Relaxed crystal structures

Sc2Mo3O12 (Ia-3d), relaxed in r2SCAN:
{"group": "Ia-3d", "cell": {"a": 13.13}, "sites": [["Sc", "16a", 0, 0, 0], ["Mo", "24d", 0.375, 0, 0.25], ["O", "96h", 0.0458, 0.0395, 0.6486]]}
